Relaxed structures from a DFT study of interstitial O in a stack of amorphous ZrO2 between TiN(001) electrodes

They can include metastable forms and reference structures, such as a clean host or a free molecule. Learned potentials proposed many of the starting structures, and made any amorphous part.

A periodic cell (N65O105Ti65Zr52), relaxed in r2SCAN:
287
Lattice="10.79 0 0 0 10.79 0 -0.0182 1.309 27.4217" pbc="T T T"
Ti 1.219 1.264 0.046
N 7.344 2.461 0.034
Ti 9.45 2.866 0.02
Ti 6.932 4.526 0.047
Ti 4.476 6.243 0.049
Ti 8.565 7.021 0.021
N 8.193 9.098 0.012
Ti 7.739 0.407 0.144
N 3.233 1.667 0.054
Ti 5.272 2.038 0.102
N 0.729 3.309 0.057
Ti 2.77 3.745 0.051
Ti 0.347 5.342 0.064
N 2.384 5.803 0.083
N 6.553 6.626 0.07
Ti 2.024 7.911 0.124
Ti 6.138 8.725 0.094
Ti 10.319 9.563 0.113
N 1.579 9.978 0.14
Ti 3.645 10.42 0.062
N 5.712 0.011 0.155
Ti 9.893 0.832 2.115
N 9.45 2.895 2.113
N 2.809 3.735 2.137
Ti 4.885 4.161 2.117
N 6.959 4.553 2.109
Ti 9.023 4.958 2.077
N 0.32 5.384 2.13
N 4.474 6.224 2.142
N 8.628 7.04 2.108
Ti 10.714 7.466 2.121
Ti 4.058 8.302 2.141
N 7.802 0.406 2.191
N 1.158 1.25 2.155
Ti 3.222 1.661 2.177
N 5.299 2.078 2.171
Ti 7.374 2.482 2.166
Ti 0.734 3.314 2.16
Ti 2.399 5.799 2.17
Ti 6.555 6.622 2.161
N 1.989 7.886 2.175
N 6.141 8.71 2.162
Ti 8.213 9.112 2.16
N 10.291 9.541 2.17
Ti 1.573 9.975 2.199
N 3.647 10.381 2.174
Ti 5.712 10.795 2.216
Ti 6.971 4.556 4.23
N 9.044 4.974 4.237
Ti 0.316 5.384 4.235
N 6.559 6.636 4.245
Ti 8.642 7.044 4.238
Ti 7.824 0.411 4.27
N 9.879 0.826 4.279
Ti 1.146 1.251 4.277
N 3.235 1.661 4.284
Ti 5.311 2.08 4.283
N 7.389 2.486 4.256
Ti 9.459 2.898 4.263
N 0.741 3.319 4.273
Ti 2.826 3.74 4.271
N 4.896 4.15 4.252
N 2.405 5.812 4.261
Ti 4.481 6.227 4.258
N 10.705 7.465 4.253
Ti 1.998 7.88 4.256
N 4.069 8.301 4.275
Ti 6.139 8.714 4.268
N 8.223 9.122 4.267
Ti 10.292 9.547 4.271
N 1.579 9.959 4.29
Ti 3.651 10.37 4.305
N 5.731 10.786 4.299
Ti 7.398 2.487 6.343
N 6.977 4.563 6.34
Ti 6.575 6.648 6.328
N 7.817 0.405 6.406
N 1.164 1.246 6.373
Ti 3.232 1.649 6.412
N 5.324 2.074 6.388
N 9.468 2.905 6.378
Ti 0.753 3.341 6.39
N 2.824 3.749 6.359
Ti 4.9 4.157 6.395
Ti 9.046 4.989 6.385
N 0.331 5.397 6.368
Ti 2.397 5.829 6.35
N 4.488 6.235 6.367
N 8.642 7.052 6.361
Ti 10.712 7.479 6.364
N 2.003 7.889 6.412
Ti 4.086 8.302 6.398
N 6.153 8.715 6.393
Ti 8.225 9.105 6.367
N 10.303 9.541 6.4
Ti 1.588 9.95 6.39
N 3.663 10.366 6.392
Ti 5.745 10.788 6.393
Ti 9.895 0.822 6.453
Ti 1.094 1.24 8.424
Ti 5.424 2.059 8.434
Ti 2.834 3.838 8.392
Ti 6.981 4.58 8.425
Ti 0.317 5.467 8.438
N 6.575 6.651 8.401
Ti 8.616 7.063 8.445
Ti 3.679 10.267 8.432
N 3.244 1.634 8.455
N 7.399 2.474 8.45
Ti 9.401 2.912 8.464
N 0.773 3.366 8.517
N 4.906 4.171 8.525
N 9.041 4.994 8.542
N 2.411 5.827 8.474
Ti 4.494 6.312 8.451
N 10.728 7.464 8.498
N 4.107 8.301 8.547
Ti 6.194 8.702 8.485
N 8.236 9.1 8.497
Ti 10.33 9.47 8.474
N 1.586 9.969 8.515
Ti 7.833 11.179 8.467
N 9.873 0.813 8.637
Ti 2.012 7.862 8.56
N 5.769 10.8 8.566
O 2.958 3.567 10.444
O 6.92 4.504 10.417
O 9.559 2.962 10.492
O 4.574 6.331 10.541
O 8.598 6.96 10.488
Zr 3.114 1.469 10.556
O 1.067 1.557 10.59
O 5.172 2.081 10.602
O 2.241 7.981 10.607
O 6.218 8.796 10.597
O 10.121 9.45 10.634
O 3.935 10.347 10.652
O 7.906 10.92 10.703
Zr 4.93 4.376 10.768
Zr 9.946 0.826 10.936
Zr 0.872 3.816 10.865
Zr 8.816 4.995 10.937
Zr 5.945 11.021 11.247
Zr 4.234 8.221 11.372
Zr 8.185 8.679 11.415
Zr 0.804 8.58 11.886
O 1.891 5.07 12.151
O 10.35 4.336 12.48
O 3.175 1.563 12.63
O 0.607 10.486 12.579
O 10.101 7.596 12.701
O 9.559 1.6 12.777
O 5.249 4.267 12.817
O 7.879 4.814 12.828
O 5.503 9.744 12.783
O 7.464 7.466 13.019
O 2.704 8.851 13.018
O 6.252 1.349 13.061
O 4.714 7.15 13.08
O 8.467 9.842 13.244
Zr 8.931 3.314 13.727
Zr 4.654 2.504 13.752
Zr 6.307 5.943 13.764
Zr 2.357 10.852 13.776
Zr 1.255 4.775 13.925
O 2.998 3.691 14.423
Zr 9.844 11.044 14.355
Zr 8.987 7.789 14.472
Zr 6.484 10.426 14.456
O 0.985 1.147 14.673
O 1.838 6.543 14.699
Zr 3.56 7.753 14.749
O 4.208 11.415 14.74
O 10.597 3.479 14.907
O 8.2 1.386 14.985
O 10.539 9.189 14.968
O 7.881 3.958 15.311
O 4.8 6.008 15.284
O 10.064 6.159 15.421
O 7.43 6.595 15.476
O 5.168 8.931 15.466
O 2.47 9.656 15.537
O 5.311 3.052 15.621
O 7.793 9.152 15.585
Zr 3.895 4.46 16.154
O 6.135 11.286 16.441
Zr 0.54 2.429 16.523
O 1.785 4.429 16.53
O 10.33 11.382 16.536
Zr 7.223 2.369 16.591
Zr 4.021 10.713 16.681
Zr 8.75 5.197 16.786
Zr 1.077 6.363 16.788
O 3.011 7.304 16.777
Zr 0.637 9.713 16.779
O 2.471 1.584 16.929
Zr 6.607 8.116 16.969
O 9.309 3.054 17.349
O 10.607 7.941 17.329
O 6.95 4.294 17.616
O 10.489 5.316 18.034
O 8.056 6.775 17.98
O 5.045 9.315 17.981
O 4.118 4 18.104
O 2.34 9.695 18.104
O 5.33 6.787 18.161
O 4.481 1.036 18.356
O 7.623 9.28 18.381
O 7.614 1.544 18.466
O 0.781 2.599 18.615
Zr 3.012 2.458 18.713
Zr 3.632 7.818 18.749
O 10.557 9.903 18.734
O 1.871 6.623 18.798
Zr 9.272 8.247 18.989
Zr 6.256 10.874 18.982
Zr 6.288 5.305 19.198
Zr 9.427 2.467 19.418
Zr 0.825 5.267 19.843
Zr 1.399 10.261 19.852
O 7.963 3.995 20.067
O 2.414 3.848 20.344
O 2.592 1.124 20.385
O 10.006 6.622 20.362
O 3.433 9.423 20.454
O 5.45 1.478 20.562
O 7.236 6.523 20.616
O 3.908 6.751 20.56
O 0.006 11.768 20.606
O 5.349 4.256 20.681
O 6.019 9.836 20.703
O 8.271 1.523 20.942
O 10.401 3.806 20.854
O 9.099 9.037 20.905
O 1.145 8.785 21.104
Zr 6.68 2.752 21.504
Zr 8.717 5.297 21.549
O 1.567 6.138 21.596
Zr 4.199 11.047 21.555
Zr 1.382 2.371 21.737
Zr 3.645 4.951 21.696
Zr 6.905 8.329 21.853
Zr 10.483 7.768 22.116
Zr 3.095 8.021 22.109
Zr 9.434 11.007 22.086
O 5.228 7.873 22.606
O 3.192 1.743 22.716
O 7.706 4.139 22.826
O 8.398 7.082 22.866
O 1.998 3.941 23.007
O 7.605 9.874 22.988
O 0.255 1.568 23.105
O 10.254 5.69 23.121
O 3.597 9.804 23.104
O 6.174 2.037 23.263
O 4.68 4.294 23.31
O 3.358 6.335 23.315
O 10.239 9.481 23.262
O 1.308 7.808 23.497
O 8.741 1.231 23.624
Zr 1.421 5.743 23.918
Zr 3.256 2.773 24.585
Zr 7.002 3.282 24.644
Zr 4.728 5.694 24.926
Zr 8.875 6.211 24.852
Zr 7.968 10.421 24.883
Zr 10.128 2.064 24.998
Zr 0.195 8.87 25.118
Zr 4.067 9.706 25.143
O 9.19 4.021 25.215
O 6.876 5.576 25.167
O 1.28 2.579 25.392
O 2.804 4.911 25.371
O 0.142 6.664 25.408
O 4.432 7.632 25.44
O 8.75 8.355 25.35
O 6.078 10.067 25.449
O 3.677 11.749 25.423
O 5.133 3.439 25.51
O 2.057 9.354 25.53
O 10.125 10.809 25.505
O 7.771 1.672 25.626
N 4.842 5.487 27.334
N 8.973 6.244 27.269
N 9.892 2.131 27.363
N 10.714 8.775 27.384
N 4.057 9.642 27.413

A periodic cell (N65O105Ti65Zr52), relaxed in r2SCAN:
287
Lattice="10.79 0 0 0 10.79 0 -0.0182 1.309 27.4217" pbc="T T T"
N 3.191 1.671 0.012
N 7.312 2.472 0.032
Ti 9.411 2.876 0.029
Ti 8.538 7.032 0.025
N 4.048 8.334 0.002
N 8.162 9.113 0.002
N 5.679 0.017 0.149
Ti 7.707 0.419 0.112
Ti 1.157 1.272 0.072
Ti 5.25 2.045 0.098
N 0.697 3.321 0.061
Ti 2.745 3.762 0.06
Ti 6.913 4.536 0.056
Ti 0.32 5.35 0.07
N 2.36 5.813 0.085
Ti 4.454 6.246 0.059
N 6.528 6.635 0.069
Ti 1.994 7.919 0.132
Ti 6.112 8.737 0.086
Ti 10.283 9.572 0.109
N 1.542 9.986 0.146
Ti 3.612 10.419 0.075
Ti 9.853 0.838 2.114
N 9.419 2.904 2.115
N 2.782 3.742 2.138
Ti 4.86 4.166 2.118
N 6.933 4.561 2.113
Ti 8.998 4.969 2.08
N 0.294 5.394 2.135
N 4.449 6.232 2.144
N 8.601 7.051 2.111
Ti 10.684 7.475 2.125
Ti 4.033 8.312 2.142
N 7.77 0.415 2.175
N 1.125 1.258 2.162
Ti 3.193 1.667 2.165
N 5.269 2.084 2.166
Ti 7.342 2.487 2.165
Ti 0.705 3.325 2.163
Ti 2.372 5.807 2.172
Ti 6.531 6.632 2.163
N 1.961 7.894 2.18
N 6.114 8.719 2.16
Ti 8.183 9.123 2.155
N 10.26 9.55 2.169
Ti 1.541 9.982 2.203
N 3.617 10.389 2.178
Ti 5.688 10.804 2.21
Ti 6.946 4.565 4.232
N 9.018 4.982 4.24
Ti 0.291 5.392 4.238
N 6.533 6.645 4.247
Ti 8.616 7.053 4.24
Ti 7.797 0.42 4.269
N 9.851 0.835 4.279
Ti 1.119 1.26 4.276
N 3.209 1.669 4.281
Ti 5.284 2.087 4.279
N 7.362 2.494 4.255
Ti 9.432 2.906 4.262
N 0.714 3.328 4.275
Ti 2.801 3.747 4.269
N 4.871 4.157 4.252
N 2.38 5.82 4.263
Ti 4.456 6.236 4.259
N 10.679 7.474 4.255
Ti 1.973 7.888 4.259
N 4.045 8.309 4.277
Ti 6.114 8.723 4.27
N 8.197 9.131 4.266
Ti 10.264 9.556 4.274
N 1.552 9.967 4.293
Ti 3.624 10.379 4.304
N 5.705 10.794 4.295
Ti 7.375 2.495 6.345
N 6.953 4.571 6.343
Ti 6.552 6.655 6.331
N 7.794 0.414 6.406
N 1.141 1.255 6.375
Ti 3.207 1.656 6.415
N 5.3 2.082 6.387
N 9.444 2.913 6.381
Ti 0.729 3.348 6.391
N 2.801 3.756 6.361
Ti 4.877 4.164 6.391
Ti 9.022 4.996 6.39
N 0.307 5.404 6.372
Ti 2.373 5.836 6.351
N 4.465 6.242 6.369
N 8.619 7.061 6.364
Ti 10.688 7.487 6.366
N 1.98 7.897 6.412
Ti 4.063 8.31 6.4
N 6.13 8.724 6.395
Ti 8.202 9.115 6.37
N 10.279 9.55 6.402
Ti 1.564 9.959 6.392
N 3.64 10.374 6.394
Ti 5.722 10.797 6.391
Ti 9.871 0.831 6.453
Ti 1.076 1.253 8.427
Ti 5.399 2.065 8.436
Ti 2.811 3.841 8.396
Ti 6.956 4.586 8.429
Ti 0.299 5.471 8.443
N 6.553 6.66 8.403
Ti 3.66 10.279 8.435
N 3.221 1.64 8.463
N 7.376 2.482 8.451
Ti 9.382 2.918 8.472
N 0.751 3.374 8.518
N 4.883 4.177 8.525
N 9.02 5.001 8.547
N 2.389 5.833 8.472
Ti 4.472 6.315 8.455
Ti 8.595 7.072 8.451
N 10.707 7.471 8.498
Ti 6.175 8.713 8.488
N 8.215 9.11 8.501
Ti 10.308 9.48 8.475
N 1.565 9.977 8.516
Ti 7.811 11.189 8.472
N 9.854 0.822 8.64
Ti 1.99 7.869 8.56
N 4.088 8.309 8.552
N 5.747 10.807 8.556
O 2.939 3.575 10.442
O 6.895 4.521 10.417
O 9.538 2.967 10.501
O 4.545 6.327 10.529
O 8.583 6.969 10.494
Zr 3.098 1.48 10.578
O 1.051 1.577 10.588
O 5.155 2.092 10.593
O 2.222 7.978 10.591
O 6.207 8.811 10.608
O 10.106 9.461 10.637
O 3.927 10.362 10.654
O 7.887 10.943 10.71
Zr 4.909 4.377 10.796
Zr 9.94 0.823 10.949
Zr 0.856 3.823 10.896
Zr 8.8 5 10.936
Zr 5.93 11.05 11.284
Zr 4.223 8.23 11.352
Zr 8.173 8.694 11.421
Zr 0.812 8.598 11.884
O 1.888 5.011 12.207
O 10.316 4.354 12.493
O 3.175 1.557 12.65
O 0.639 10.509 12.564
O 10.127 7.602 12.706
O 9.586 1.598 12.786
O 5.236 4.265 12.82
O 7.86 4.799 12.82
O 5.49 9.776 12.811
O 4.751 7.16 13.039
O 7.5 7.489 13.031
O 2.728 8.838 12.98
O 6.218 1.377 13.087
O 8.482 9.867 13.238
Zr 8.902 3.295 13.726
Zr 6.345 5.948 13.748
Zr 4.62 2.536 13.835
Zr 2.393 10.811 13.782
Zr 1.186 4.79 13.979
Zr 9.839 11.062 14.383
O 2.996 3.721 14.461
Zr 9.039 7.802 14.477
Zr 6.523 10.448 14.472
O 1.842 6.575 14.657
Zr 3.607 7.705 14.72
O 1.031 1.008 14.811
O 4.125 11.471 14.834
O 10.597 3.36 14.87
O 8.161 1.395 14.962
O 10.563 9.229 14.968
O 4.885 6.003 15.214
O 7.901 3.956 15.328
O 10.117 6.103 15.372
O 7.502 6.606 15.481
O 5.188 8.929 15.483
O 2.518 9.527 15.506
O 7.838 9.17 15.577
O 5.296 3.117 15.674
Zr 3.829 4.588 16.17
O 1.696 4.442 16.441
O 6.154 11.277 16.41
Zr 0.49 2.433 16.582
Zr 7.188 2.38 16.602
O 10.216 11.417 16.572
O 3.131 6.997 16.729
Zr 4.041 10.579 16.704
Zr 8.76 5.218 16.791
Zr 1.068 6.409 16.773
Zr 0.72 9.854 16.752
Zr 6.694 8.14 16.986
O 2.181 1.229 17.227
O 10.653 8.025 17.247
O 9.351 3.059 17.367
O 7.001 4.316 17.646
O 10.488 5.384 18.03
O 8.125 6.821 17.987
O 5.145 9.273 18.005
O 2.464 9.475 18.022
O 3.998 3.956 18.059
O 5.431 6.748 18.103
O 4.475 1.012 18.288
O 7.723 9.325 18.392
O 7.579 1.588 18.476
O 0.824 2.861 18.66
Zr 3.684 7.687 18.728
Zr 3.015 2.402 18.78
O 1.873 6.621 18.788
O 10.761 9.907 18.765
Zr 9.384 8.304 18.957
Zr 6.248 10.862 19.013
Zr 6.357 5.35 19.224
Zr 9.501 2.478 19.429
Zr 0.872 5.22 19.816
Zr 1.687 10.222 19.822
O 8.061 3.988 20.065
O 3.442 9.071 20.3
O 2.49 3.82 20.42
O 10.047 6.62 20.361
O 2.721 1.11 20.508
O 5.462 1.51 20.474
O 4.046 6.551 20.516
O 0.094 1.054 20.577
O 5.436 4.175 20.608
O 7.305 6.497 20.643
O 6.083 9.869 20.747
O 8.349 1.456 20.887
O 10.45 3.825 20.915
O 9.175 9.047 20.898
Zr 6.804 2.738 21.343
O 1.166 9.04 21.274
Zr 8.801 5.299 21.583
O 1.573 6.236 21.559
Zr 3.786 4.911 21.721
Zr 1.432 2.365 21.757
Zr 6.952 8.323 21.825
Zr 9.575 10.996 22.048
Zr 10.593 7.788 22.072
Zr 3.221 8.035 22.067
Zr 4.616 11.423 22.07
O 5.268 7.818 22.557
O 7.739 4.003 22.77
O 3.208 1.844 22.874
O 8.432 7.05 22.883
O 5.993 1.801 23.023
O 2.052 3.97 23.045
O 7.565 9.82 23.011
O 0.272 1.553 23.121
O 10.292 5.662 23.136
O 3.733 9.828 23.081
O 5.026 4.415 23.278
O 3.403 6.292 23.284
O 10.195 9.447 23.298
O 1.365 7.825 23.522
O 8.724 1.193 23.559
Zr 1.452 5.772 23.896
Zr 6.941 3.37 24.598
Zr 3.109 2.793 24.773
Zr 4.743 5.715 24.909
Zr 8.896 6.234 24.858
Zr 7.952 10.403 24.856
Zr 10.031 2.064 24.974
Zr 0.181 8.868 25.116
O 9.114 4.027 25.196
O 6.879 5.556 25.171
Zr 4.035 9.69 25.171
O 1.178 2.601 25.425
O 2.805 4.942 25.378
O 0.135 6.678 25.408
O 4.417 7.641 25.429
O 8.725 8.352 25.363
O 6.051 10.088 25.442
O 3.626 11.738 25.447
O 5.1 3.423 25.489
O 2.028 9.387 25.538
O 10.084 10.821 25.502
O 7.695 1.719 25.55
N 9.839 2.139 27.35
N 4.823 5.491 27.335
N 8.952 6.254 27.275
N 10.686 8.786 27.387

A periodic cell (N65O105Ti65Zr52), relaxed in r2SCAN:
287
Lattice="10.79 0 0 0 10.79 0 -0.0182 1.309 27.4217" pbc="T T T"
Ti 7.669 0.419 0.049
Ti 9.354 2.88 0.007
Ti 6.86 4.548 0.043
Ti 8.473 7.041 0.034
N 8.113 9.12 0.009
N 5.626 0.032 0.105
Ti 1.048 1.258 0.099
Ti 5.197 2.061 0.062
N 0.633 3.327 0.062
Ti 2.683 3.784 0.082
Ti 0.252 5.352 0.087
N 2.301 5.826 0.081
Ti 4.398 6.262 0.055
N 6.469 6.644 0.066
Ti 1.934 7.928 0.124
Ti 6.078 8.753 0.06
Ti 10.201 9.58 0.098
Ti 3.556 10.419 0.071
N 1.482 9.986 0.15
N 7.719 0.421 2.143
Ti 9.79 0.839 2.123
Ti 3.147 1.668 2.131
N 5.219 2.091 2.139
Ti 7.288 2.49 2.14
N 9.365 2.907 2.108
N 2.731 3.748 2.139
Ti 4.815 4.169 2.111
N 6.882 4.566 2.111
Ti 8.946 4.972 2.099
N 0.242 5.4 2.141
N 4.4 6.239 2.137
N 8.55 7.057 2.114
Ti 10.633 7.482 2.122
Ti 3.984 8.328 2.115
N 6.064 8.729 2.146
N 1.069 1.26 2.17
Ti 0.649 3.329 2.165
Ti 2.323 5.817 2.17
Ti 6.48 6.637 2.159
N 1.913 7.902 2.174
Ti 8.131 9.133 2.153
N 10.207 9.554 2.163
Ti 1.487 9.983 2.196
N 3.569 10.397 2.161
Ti 5.646 10.817 2.181
N 7.321 2.497 4.242
N 4.832 4.162 4.244
Ti 6.904 4.567 4.227
N 8.978 4.986 4.242
Ti 0.252 5.396 4.237
N 6.494 6.65 4.242
Ti 8.574 7.059 4.237
Ti 7.753 0.424 4.264
N 9.809 0.838 4.276
Ti 1.083 1.264 4.27
N 3.17 1.673 4.264
Ti 5.244 2.09 4.264
Ti 9.39 2.907 4.259
N 0.674 3.331 4.275
Ti 2.763 3.749 4.257
N 2.341 5.825 4.26
Ti 4.418 6.242 4.253
N 10.641 7.478 4.253
Ti 1.938 7.893 4.252
N 4.006 8.314 4.262
Ti 6.074 8.73 4.259
N 8.157 9.137 4.259
Ti 10.225 9.56 4.27
N 1.513 9.97 4.286
Ti 3.587 10.385 4.29
N 5.666 10.8 4.276
Ti 7.345 2.498 6.342
N 6.924 4.574 6.341
Ti 2.344 5.84 6.347
Ti 6.523 6.658 6.322
N 7.765 0.417 6.392
Ti 9.843 0.835 6.443
N 1.112 1.257 6.372
Ti 3.182 1.656 6.409
N 5.272 2.085 6.374
N 9.415 2.915 6.381
Ti 0.702 3.351 6.389
N 2.772 3.757 6.354
Ti 4.848 4.163 6.384
Ti 8.995 4.998 6.379
N 0.279 5.407 6.37
N 4.437 6.245 6.36
N 8.592 7.063 6.363
Ti 10.663 7.49 6.364
N 1.952 7.899 6.409
Ti 4.033 8.315 6.389
N 6.102 8.727 6.384
Ti 8.176 9.119 6.36
N 10.252 9.553 6.4
Ti 1.538 9.961 6.385
N 3.612 10.377 6.378
Ti 5.692 10.801 6.381
Ti 1.054 1.255 8.422
Ti 5.38 2.07 8.428
N 7.357 2.486 8.448
Ti 2.793 3.841 8.391
Ti 6.943 4.592 8.428
Ti 0.277 5.473 8.439
Ti 4.449 6.32 8.442
N 6.535 6.661 8.393
Ti 3.64 10.273 8.424
N 3.202 1.639 8.45
Ti 9.36 2.92 8.475
N 0.732 3.375 8.518
N 4.866 4.18 8.52
N 9.001 5.002 8.543
N 2.369 5.833 8.47
Ti 8.578 7.074 8.451
N 10.689 7.474 8.495
N 4.069 8.308 8.528
Ti 6.157 8.708 8.478
N 8.201 9.109 8.489
Ti 10.294 9.482 8.477
N 1.548 9.977 8.509
Ti 7.801 11.188 8.457
N 9.837 0.825 8.635
Ti 1.975 7.872 8.567
N 5.732 10.81 8.557
O 2.932 3.559 10.432
O 6.887 4.535 10.419
O 9.521 2.971 10.512
O 4.539 6.338 10.522
O 8.592 6.966 10.491
Zr 3.086 1.462 10.56
O 1.039 1.564 10.588
O 5.144 2.092 10.591
O 2.24 7.995 10.606
O 6.211 8.788 10.568
O 3.918 10.342 10.639
O 10.13 9.467 10.655
O 7.899 10.929 10.682
Zr 4.896 4.391 10.779
Zr 0.859 3.833 10.886
Zr 9.923 0.827 10.967
Zr 8.788 5.001 10.966
Zr 5.939 11.025 11.211
Zr 4.253 8.216 11.387
Zr 8.176 8.683 11.436
Zr 0.836 8.599 11.906
O 1.931 5.066 12.149
O 10.374 4.369 12.492
O 3.25 1.517 12.617
O 0.698 10.491 12.63
O 10.179 7.558 12.71
O 5.564 9.733 12.742
O 9.684 1.601 12.814
O 5.284 4.268 12.793
O 7.891 4.783 12.861
O 6.342 1.329 13.006
O 7.523 7.464 13.026
O 2.781 8.827 13.028
O 4.774 7.128 13.076
O 8.589 9.86 13.197
Zr 4.755 2.475 13.697
Zr 9.019 3.31 13.756
Zr 6.33 5.937 13.794
Zr 2.479 10.805 13.792
Zr 1.347 4.786 13.953
O 3.072 3.632 14.351
Zr 6.563 10.396 14.433
Zr 9.949 11.022 14.404
Zr 9.09 7.767 14.47
O 1.906 6.589 14.706
O 4.342 11.393 14.705
O 1.15 1.076 14.81
Zr 3.649 7.75 14.784
O 10.732 3.426 14.88
O 8.304 1.362 14.993
O 10.647 9.191 15.013
O 4.758 5.894 15.296
O 8.037 3.934 15.368
O 10.143 6.155 15.449
O 5.356 8.835 15.37
O 7.483 6.574 15.464
O 7.925 9.158 15.505
O 5.465 3.006 15.558
O 2.645 9.678 15.566
Zr 3.952 4.244 16.161
O 1.838 4.476 16.387
O 6.229 11.263 16.425
Zr 0.807 2.461 16.494
Zr 7.351 2.317 16.621
O 10.464 11.408 16.644
Zr 4.137 10.868 16.712
O 2.954 2.088 16.811
Zr 8.865 5.193 16.834
Zr 1.204 6.404 16.783
O 3.055 7.503 16.825
Zr 0.804 9.784 16.843
Zr 6.742 8.104 16.914
O 9.496 3.046 17.372
O 0.026 7.975 17.391
O 7.093 4.24 17.664
O 8.283 6.876 17.884
O 5.066 9.297 17.894
O 5.601 6.682 18.038
O 2.406 10.488 18.009
O 10.625 5.345 18.062
O 4.283 4.08 18.198
O 7.838 9.381 18.176
O 4.684 1.106 18.488
O 7.697 1.5 18.467
O 1.084 2.57 18.567
O 2.186 6.31 18.694
Zr 3.902 7.532 18.741
Zr 3.214 2.496 18.854
Zr 9.358 8.307 18.937
O 0.045 9.831 18.896
Zr 6.337 10.674 19.025
Zr 6.148 5.025 19.226
Zr 9.583 2.366 19.329
Zr 0.892 5.37 19.864
Zr 1.69 10.401 19.934
O 8.098 3.716 20.137
O 3.136 8.814 20.229
O 6.226 9.081 20.23
O 4.396 6.104 20.299
O 9.934 6.574 20.357
O 0.245 1.145 20.541
O 2.483 3.956 20.52
O 7.181 6.171 20.603
O 2.869 1.229 20.728
O 5.48 3.591 20.683
O 8.555 1.136 20.75
O 10.549 3.8 20.83
O 9.151 8.969 20.911
O 5.771 11.645 20.869
O 1.502 6.712 21.319
Zr 7.09 2.341 21.476
Zr 8.709 5.207 21.553
O 0.948 9.48 21.559
Zr 4.106 4.736 21.73
Zr 1.328 2.579 21.775
Zr 6.752 8.081 21.825
Zr 10.562 7.801 22.006
Zr 9.854 10.859 21.965
Zr 3.035 8.072 22.172
Zr 4.416 11.725 22.333
O 4.961 7.73 22.51
O 7.945 3.754 22.807
O 3.343 2.602 22.868
O 8.054 6.771 22.934
O 7.116 9.632 23.004
O 0.334 1.412 23.114
O 10.232 5.903 23.073
O 3.646 9.992 23.062
O 5.975 1.968 23.211
O 3.23 6.064 23.154
O 1.323 3.933 23.305
O 5.44 4.738 23.256
O 9.879 9.267 23.383
O 8.7 11.778 23.353
O 1.342 7.861 23.553
Zr 1.342 5.781 24.005
Zr 6.872 3.438 24.601
Zr 7.88 10.283 24.68
Zr 8.795 6.246 24.832
Zr 9.915 2.013 24.853
Zr 4.694 5.743 24.886
Zr 2.899 2.842 24.979
Zr 0.111 8.871 25.14
O 9.101 4.085 25.216
Zr 3.987 9.717 25.196
O 6.83 5.618 25.297
O 3.575 11.777 25.325
O 7.749 1.716 25.435
O 4.988 3.529 25.429
O 2.733 4.99 25.407
O 0.047 6.701 25.436
O 4.328 7.651 25.374
O 8.608 8.322 25.39
O 6.002 10.11 25.45
O 1.005 2.487 25.513
O 1.962 9.421 25.528
O 10.013 10.817 25.468
N 4.759 5.507 27.345
N 8.9 6.266 27.323
N 9.756 2.138 27.363
N 3.092 2.983 27.377
N 7.233 3.781 27.414
N 10.624 8.793 27.381
N 3.978 9.655 27.406
